Relaxed structures from a DFT study of an adlayer of atomic N on Pt(111)

They can include metastable forms and reference structures, such as a clean host or a free molecule. Learned potentials proposed many of the starting structures, and made any amorphous part.

A slab (N15Pt76), relaxed in rev-vdW-DF2 with the first 38 atoms held:
91
Lattice="12.1874 0 0 -6.0937 10.5546 0 0 0 22.5" pbc="T T F"
Pt 0 0 6
Pt 4.811 0.555 6
Pt 9.622 1.111 6
Pt 2.245 1.667 6
Pt 7.056 2.222 6
Pt -0.321 2.777 6
Pt 4.49 3.333 6
Pt 9.301 3.889 6
Pt 1.924 4.444 6
Pt 6.735 5 6
Pt -0.641 5.555 6
Pt 4.169 6.111 6
Pt -3.207 6.666 6
Pt 1.604 7.222 6
Pt 6.414 7.777 6
Pt -0.962 8.333 6
Pt 3.849 8.888 6
Pt -3.528 9.444 6
Pt 1.283 9.999 6
Pt 3.207 0.37 8.283
Pt 8.018 0.926 8.283
Pt 0.641 1.481 8.283
Pt 5.452 2.037 8.283
Pt 10.263 2.592 8.283
Pt 2.886 3.148 8.283
Pt 7.697 3.703 8.283
Pt 0.321 4.259 8.283
Pt 5.132 4.814 8.283
Pt -2.245 5.37 8.283
Pt 2.566 5.925 8.283
Pt 7.377 6.481 8.283
Pt 0 7.036 8.283
Pt 4.811 7.592 8.283
Pt -2.566 8.147 8.283
Pt 2.245 8.703 8.283
Pt -5.132 9.258 8.283
Pt -0.321 9.814 8.283
Pt 4.49 10.369 8.283
Pt 1.598 0.168 10.595
Pt 6.407 0.757 10.597
Pt 11.237 1.293 10.577
Pt 3.852 1.844 10.598
Pt 8.657 2.406 10.575
Pt 1.303 2.964 10.552
Pt 6.109 3.504 10.572
Pt -1.279 4.084 10.578
Pt 3.533 4.63 10.579
Pt 8.331 5.2 10.551
Pt 0.947 5.738 10.57
Pt 5.773 6.298 10.58
Pt -1.581 6.856 10.596
Pt 3.207 7.409 10.581
Pt -4.16 7.965 10.597
Pt 0.637 8.524 10.597
Pt 5.461 9.091 10.573
Pt -1.922 9.632 10.623
Pt 2.881 10.171 10.55
Pt 9.642 1.157 12.828
Pt -0.372 2.769 12.829
Pt 9.332 3.844 12.828
Pt 2.229 1.718 12.884
Pt 4.46 3.338 12.889
Pt 1.938 4.404 12.93
Pt 6.763 5.03 12.936
Pt 4.17 6.109 12.92
Pt -3.242 6.622 12.879
Pt 1.623 7.244 12.891
Pt 6.427 7.744 12.891
Pt 3.807 8.895 12.931
Pt 1.336 9.986 12.88
Pt 4.851 0.546 13.013
Pt -0.988 8.302 13.01
Pt -3.54 9.48 13.008
Pt 7.052 2.242 13.2
Pt -0.621 5.546 13.195
Pt 6.077 10.537 13.199
N 5.144 4.809 14.041
N 2.554 5.912 14.039
N 4.808 7.606 14.039
N 3.182 0.469 14.08
N 8.114 0.865 14.077
N 0.643 1.59 14.077
N 7.789 3.806 14.103
N 0.367 4.126 14.1
N -2.343 5.313 14.076
N -2.641 8.073 14.077
N -0.22 9.783 14.08
N 4.353 10.393 14.102
N 5.35 2.094 14.161
N 0.1 7.093 14.159
N -5.129 9.139 14.159

A slab (N15Pt76), relaxed in rev-vdW-DF2 with the first 38 atoms held:
91
Lattice="12.1874 0 0 -6.0937 10.5546 0 0 0 22.5" pbc="T T F"
Pt 0 0 6
Pt 4.811 0.555 6
Pt 9.622 1.111 6
Pt 2.245 1.667 6
Pt 7.056 2.222 6
Pt -0.321 2.777 6
Pt 4.49 3.333 6
Pt 9.301 3.889 6
Pt 1.924 4.444 6
Pt 6.735 5 6
Pt -0.641 5.555 6
Pt 4.169 6.111 6
Pt -3.207 6.666 6
Pt 1.604 7.222 6
Pt 6.414 7.777 6
Pt -0.962 8.333 6
Pt 3.849 8.888 6
Pt -3.528 9.444 6
Pt 1.283 9.999 6
Pt 3.207 0.37 8.283
Pt 8.018 0.926 8.283
Pt 0.641 1.481 8.283
Pt 5.452 2.037 8.283
Pt 10.263 2.592 8.283
Pt 2.886 3.148 8.283
Pt 7.697 3.703 8.283
Pt 0.321 4.259 8.283
Pt 5.132 4.814 8.283
Pt -2.245 5.37 8.283
Pt 2.566 5.925 8.283
Pt 7.377 6.481 8.283
Pt 0 7.036 8.283
Pt 4.811 7.592 8.283
Pt -2.566 8.147 8.283
Pt 2.245 8.703 8.283
Pt -5.132 9.258 8.283
Pt -0.321 9.814 8.283
Pt 4.49 10.369 8.283
Pt 1.622 0.212 10.523
Pt 11.196 1.315 10.515
Pt -1.602 6.863 10.546
Pt 5.445 9.078 10.548
Pt 6.412 0.769 10.628
Pt 3.857 1.868 10.644
Pt 8.632 2.445 10.599
Pt 1.3 2.969 10.588
Pt -1.287 4.08 10.574
Pt 3.562 4.64 10.598
Pt 8.323 5.175 10.613
Pt 0.987 5.748 10.573
Pt 5.77 6.282 10.61
Pt 3.212 7.388 10.603
Pt -4.168 7.958 10.552
Pt 0.682 8.527 10.585
Pt -1.879 9.639 10.551
Pt 2.873 10.207 10.588
Pt 6.09 3.539 10.665
Pt -0.582 5.502 12.811
Pt -3.546 9.408 12.762
Pt 6.078 10.541 12.785
Pt 9.679 1.113 12.883
Pt -0.266 2.798 12.867
Pt 1.911 4.454 12.857
Pt -3.14 6.722 12.914
Pt 6.445 7.896 12.866
Pt -1.006 8.307 12.881
Pt 3.854 8.983 12.865
Pt 4.756 0.554 13.013
Pt 7.066 2.258 13.005
Pt 4.46 3.383 13.012
Pt 1.228 10.012 13.011
Pt 2.217 1.612 13.109
Pt 9.344 3.908 13.117
Pt 1.603 7.267 13.085
Pt 6.782 5.133 13.152
Pt 4.206 6.243 13.193
N 0.508 1.346 14.041
N -0.087 6.986 14.037
N 3.108 0.145 14.086
N 8.114 0.931 14.059
N 5.434 2.049 14.117
N 10.378 2.535 14.069
N 2.797 3.198 14.113
N -2.136 5.469 14.064
N 2.504 5.871 14.128
N 7.48 6.741 14.096
N 4.906 7.852 14.106
N 2.324 8.784 14.116
N -0.409 9.739 14.099
N 7.714 3.728 14.196
N 5.134 4.843 14.21

A slab (N15Pt76), relaxed in rev-vdW-DF2 with the first 38 atoms held:
91
Lattice="12.1874 0 0 -6.0937 10.5546 0 0 0 22.5" pbc="T T F"
Pt 0 0 6
Pt 4.811 0.555 6
Pt 9.622 1.111 6
Pt 2.245 1.667 6
Pt 7.056 2.222 6
Pt -0.321 2.777 6
Pt 4.49 3.333 6
Pt 9.301 3.889 6
Pt 1.924 4.444 6
Pt 6.735 5 6
Pt -0.641 5.555 6
Pt 4.169 6.111 6
Pt -3.207 6.666 6
Pt 1.604 7.222 6
Pt 6.414 7.777 6
Pt -0.962 8.333 6
Pt 3.849 8.888 6
Pt -3.528 9.444 6
Pt 1.283 9.999 6
Pt 3.207 0.37 8.283
Pt 8.018 0.926 8.283
Pt 0.641 1.481 8.283
Pt 5.452 2.037 8.283
Pt 10.263 2.592 8.283
Pt 2.886 3.148 8.283
Pt 7.697 3.703 8.283
Pt 0.321 4.259 8.283
Pt 5.132 4.814 8.283
Pt -2.245 5.37 8.283
Pt 2.566 5.925 8.283
Pt 7.377 6.481 8.283
Pt 0 7.036 8.283
Pt 4.811 7.592 8.283
Pt -2.566 8.147 8.283
Pt 2.245 8.703 8.283
Pt -5.132 9.258 8.283
Pt -0.321 9.814 8.283
Pt 4.49 10.369 8.283
Pt 8.657 2.39 10.546
Pt 8.354 5.187 10.543
Pt -4.17 7.984 10.545
Pt 1.613 0.193 10.595
Pt 6.413 0.73 10.586
Pt 11.234 1.312 10.562
Pt 3.841 1.835 10.594
Pt 1.281 2.964 10.627
Pt 6.082 3.527 10.553
Pt -1.269 4.072 10.59
Pt 3.517 4.626 10.602
Pt 0.981 5.745 10.591
Pt 5.757 6.285 10.56
Pt -1.594 6.861 10.582
Pt 3.189 7.417 10.601
Pt 0.635 8.493 10.608
Pt 5.445 9.077 10.574
Pt -1.896 9.635 10.602
Pt 2.891 10.176 10.596
Pt 7.1 2.19 12.841
Pt -3.198 6.603 12.85
Pt 9.565 1.114 12.926
Pt 4.539 3.37 12.9
Pt 9.297 3.934 12.866
Pt 6.685 5 12.927
Pt -0.697 5.557 12.858
Pt 4.208 6.083 12.923
Pt 6.461 7.814 12.862
Pt -3.568 9.426 12.9
Pt 1.296 10.025 12.872
Pt 6.105 10.51 12.871
Pt 2.243 1.697 13.015
Pt 1.878 4.451 12.974
Pt 3.859 8.842 12.997
Pt 4.785 0.583 13.097
Pt -0.362 2.731 13.106
Pt -0.985 8.363 13.068
Pt 1.6 7.223 13.184
N 7.686 3.695 13.989
N 7.38 6.481 14.001
N -2.672 8.084 14.047
N 4.495 10.393 14.029
N 3.126 0.306 14.121
N 0.627 1.365 14.121
N 5.543 2.118 14.06
N 10.125 2.609 14.087
N 2.963 3.204 14.074
N 0.236 4.312 14.096
N 2.662 5.871 14.13
N -0.102 6.96 14.138
N 4.911 7.551 14.053
N 2.241 8.815 14.137
N -0.239 9.853 14.13

A slab (N15Pt76), relaxed in rev-vdW-DF2 with the first 38 atoms held:
91
Lattice="12.1874 0 0 -6.0937 10.5546 0 0 0 22.5" pbc="T T F"
Pt 0 0 6
Pt 4.811 0.555 6
Pt 9.622 1.111 6
Pt 2.245 1.667 6
Pt 7.056 2.222 6
Pt -0.321 2.777 6
Pt 4.49 3.333 6
Pt 9.301 3.889 6
Pt 1.924 4.444 6
Pt 6.735 5 6
Pt -0.641 5.555 6
Pt 4.169 6.111 6
Pt -3.207 6.666 6
Pt 1.604 7.222 6
Pt 6.414 7.777 6
Pt -0.962 8.333 6
Pt 3.849 8.888 6
Pt -3.528 9.444 6
Pt 1.283 9.999 6
Pt 3.207 0.37 8.283
Pt 8.018 0.926 8.283
Pt 0.641 1.481 8.283
Pt 5.452 2.037 8.283
Pt 10.263 2.592 8.283
Pt 2.886 3.148 8.283
Pt 7.697 3.703 8.283
Pt 0.321 4.259 8.283
Pt 5.132 4.814 8.283
Pt -2.245 5.37 8.283
Pt 2.566 5.925 8.283
Pt 7.377 6.481 8.283
Pt 0 7.036 8.283
Pt 4.811 7.592 8.283
Pt -2.566 8.147 8.283
Pt 2.245 8.703 8.283
Pt -5.132 9.258 8.283
Pt -0.321 9.814 8.283
Pt 4.49 10.369 8.283
Pt 1.587 0.166 10.548
Pt 6.427 0.759 10.569
Pt 11.226 1.3 10.644
Pt 3.85 1.854 10.552
Pt 8.66 2.401 10.634
Pt 1.257 2.98 10.552
Pt 6.114 3.496 10.567
Pt 3.526 4.631 10.567
Pt 8.342 5.171 10.593
Pt 0.934 5.742 10.562
Pt 5.77 6.291 10.578
Pt -1.589 6.837 10.603
Pt 3.203 7.413 10.571
Pt -4.178 7.932 10.555
Pt 0.636 8.52 10.584
Pt 5.455 9.092 10.571
Pt -1.916 9.622 10.575
Pt 2.887 10.192 10.587
Pt -1.293 4.072 10.652
Pt 2.288 1.67 12.762
Pt -3.532 9.498 12.824
Pt 4.742 0.536 12.901
Pt 4.424 3.329 12.896
Pt 1.947 4.422 12.87
Pt 6.714 5.014 12.889
Pt 4.16 6.109 12.924
Pt -3.272 6.669 12.896
Pt 1.604 7.251 12.886
Pt 6.435 7.749 12.935
Pt 3.809 8.872 12.885
Pt 1.27 9.96 12.869
Pt 9.586 1.103 12.976
Pt -0.298 2.745 13.023
Pt 9.268 3.857 12.963
Pt -1.01 8.295 13.019
Pt -0.642 5.533 13.196
Pt 6.089 10.529 13.183
Pt 6.948 2.201 13.308
N 5.112 4.792 14.045
N 2.539 5.921 14.032
N 4.806 7.6 14.043
N -2.681 8.174 14.042
N -0.336 9.834 14.043
N 0.875 1.501 14.074
N 10.252 2.576 14.128
N -2.372 5.401 14.111
N -5.032 9.176 14.104
N 4.389 10.295 14.139
N 7.994 0.779 14.155
N 5.178 2.001 14.159
N 7.654 3.815 14.159
N 0.453 4.2 14.153
N 0.083 7.099 14.155

A slab (N19Pt76), relaxed in rev-vdW-DF2 with the first 38 atoms held:
95
Lattice="12.1874 0 0 -6.0937 10.5546 0 0 0 22.5" pbc="T T F"
Pt 0 0 6
Pt 4.811 0.555 6
Pt 9.622 1.111 6
Pt 2.245 1.667 6
Pt 7.056 2.222 6
Pt -0.321 2.777 6
Pt 4.49 3.333 6
Pt 9.301 3.889 6
Pt 1.924 4.444 6
Pt 6.735 5 6
Pt -0.641 5.555 6
Pt 4.169 6.111 6
Pt -3.207 6.666 6
Pt 1.604 7.222 6
Pt 6.414 7.777 6
Pt -0.962 8.333 6
Pt 3.849 8.888 6
Pt -3.528 9.444 6
Pt 1.283 9.999 6
Pt 3.207 0.37 8.283
Pt 8.018 0.926 8.283
Pt 0.641 1.481 8.283
Pt 5.452 2.037 8.283
Pt 10.263 2.592 8.283
Pt 2.886 3.148 8.283
Pt 7.697 3.703 8.283
Pt 0.321 4.259 8.283
Pt 5.132 4.814 8.283
Pt -2.245 5.37 8.283
Pt 2.566 5.925 8.283
Pt 7.377 6.481 8.283
Pt 0 7.036 8.283
Pt 4.811 7.592 8.283
Pt -2.566 8.147 8.283
Pt 2.245 8.703 8.283
Pt -5.132 9.258 8.283
Pt -0.321 9.814 8.283
Pt 4.49 10.369 8.283
Pt 1.607 0.187 10.585
Pt 6.418 0.743 10.585
Pt 11.228 1.298 10.585
Pt 3.852 1.854 10.585
Pt 8.663 2.409 10.586
Pt 1.287 2.964 10.586
Pt 6.097 3.52 10.585
Pt -1.279 4.076 10.585
Pt 3.531 4.631 10.585
Pt 8.342 5.187 10.585
Pt 0.966 5.742 10.585
Pt 5.777 6.298 10.586
Pt -1.6 6.853 10.585
Pt 3.211 7.409 10.585
Pt -4.166 7.964 10.585
Pt 0.645 8.52 10.585
Pt 5.456 9.075 10.585
Pt -1.921 9.631 10.585
Pt 2.89 10.186 10.585
Pt 12.186 0 12.943
Pt 4.81 0.555 12.944
Pt 9.62 1.111 12.944
Pt 2.244 1.665 12.944
Pt 7.055 2.222 12.943
Pt -0.321 2.777 12.942
Pt 4.489 3.333 12.943
Pt 9.3 3.888 12.943
Pt 1.923 4.444 12.943
Pt 6.734 4.999 12.943
Pt -0.643 5.554 12.944
Pt 4.168 6.11 12.943
Pt -3.208 6.666 12.943
Pt 1.602 7.221 12.943
Pt 6.414 7.777 12.944
Pt -0.963 8.332 12.943
Pt 3.848 8.888 12.943
Pt -3.529 9.443 12.943
Pt 1.282 9.999 12.943
N 3.206 0.369 14.107
N 8.016 0.925 14.107
N 0.64 1.48 14.107
N 5.451 2.037 14.107
N 10.263 2.592 14.106
N 2.885 3.147 14.106
N 7.696 3.703 14.106
N 0.319 4.258 14.106
N 5.13 4.814 14.106
N -2.247 5.369 14.107
N 2.564 5.925 14.106
N 7.376 6.48 14.106
N -0.002 7.036 14.106
N 4.809 7.592 14.106
N -2.567 8.147 14.106
N 2.244 8.702 14.106
N -5.133 9.258 14.106
N -0.322 9.813 14.107
N 4.488 10.369 14.107
